Relaxed point defects in PtN2 (Pa-3)

Each is one defect in a periodic cell, named by the atoms that it adds and removes. Nearby atoms may have rearranged, and its site needn't be the most stable one. Unless it was free, the lattice is the bulk crystal's, which may come from another functional.

One interstitial Ne atom (N64NePt32), relaxed in r2SCAN with the lattice free:
97
Lattice="9.6881 0.0208 -0.0208 0.0208 9.6881 -0.0208 -0.0208 -0.0208 9.6881" pbc="T T T"
Pt 0.005 0.008 0.011
Pt 2.431 2.44 -0.007
N 2.864 4.471 0.343
N 4.446 2.027 0.386
N 9.278 2.039 0.378
N 7.687 4.459 0.372
N 4.462 6.88 0.377
N 9.297 6.892 0.372
N 2.863 9.303 0.393
N 7.704 9.297 0.377
N 0.367 4.49 1.889
N 2.056 2.008 1.989
N 6.863 2.008 1.982
N 5.288 4.437 1.969
N 2.053 6.914 1.975
N 6.885 6.864 1.976
N 0.438 9.278 2.003
N 5.28 9.286 1.976
Pt 2.551 4.969 2.288
Pt 2.432 0.015 2.425
Pt 4.871 2.41 2.387
Pt 9.624 2.381 2.383
Pt 7.285 4.853 2.386
Pt 0.022 7.264 2.408
Pt 4.883 7.283 2.391
Pt 7.288 9.688 2.385
N 4.446 0.417 2.819
N 9.265 0.4 2.829
N 2.95 2.785 2.767
N 7.668 2.819 2.81
N 4.496 5.283 2.786
N 9.278 5.289 2.762
N 2.87 7.706 2.82
N 7.701 7.679 2.803
Ne 1.339 3.757 3.5
N 6.845 0.4 4.421
N 5.241 2.836 4.405
N 6.86 5.254 4.401
N 0.434 7.659 4.421
N 5.275 7.682 4.408
N 2.008 0.398 4.458
N 2.072 5.368 4.472
N 0.255 2.673 4.584
Pt 4.842 0.001 4.836
Pt 7.228 2.403 4.844
Pt 4.846 4.849 4.817
Pt 2.452 7.29 4.847
Pt 7.278 7.267 4.813
Pt 9.683 9.667 4.834
Pt 2.435 2.354 4.897
Pt 9.63 4.874 4.882
N 4.44 2.008 5.239
N 7.649 4.428 5.241
N 2.85 4.474 5.249
N 4.453 6.864 5.23
N 9.288 6.879 5.228
N 2.857 9.281 5.249
N 7.678 9.267 5.229
N 9.172 1.923 5.335
N 6.828 2.007 6.849
N 5.241 4.434 6.826
N 2.02 6.864 6.84
N 6.858 6.86 6.823
N 5.261 9.278 6.828
N 1.989 1.995 6.878
N 0.381 4.426 6.859
N 0.418 9.263 6.857
Pt 4.828 2.423 7.249
Pt 2.414 4.85 7.242
Pt 7.249 4.851 7.239
Pt 4.851 7.27 7.238
Pt 7.267 9.685 7.239
Pt 2.412 -0.003 7.278
Pt 9.652 2.413 7.278
Pt 0.003 7.26 7.256
N 4.425 5.26 7.642
N 9.258 5.275 7.643
N 7.679 7.679 7.646
N 4.421 0.413 7.669
N 9.257 0.408 7.679
N 2.815 2.835 7.667
N 7.649 2.836 7.662
N 2.842 7.678 7.66
N 1.998 5.267 9.239
N 6.847 5.26 9.247
N 5.26 7.678 9.246
N 1.995 0.41 9.287
N 6.839 0.409 9.266
N 0.397 2.831 9.286
N 5.243 2.829 9.252
N 0.411 7.672 9.264
Pt 4.844 4.845 9.644
Pt 9.659 4.871 9.635
Pt 4.831 -0.002 9.676
Pt 7.25 2.421 9.664
Pt 2.427 7.28 9.662
Pt 7.268 7.269 9.655
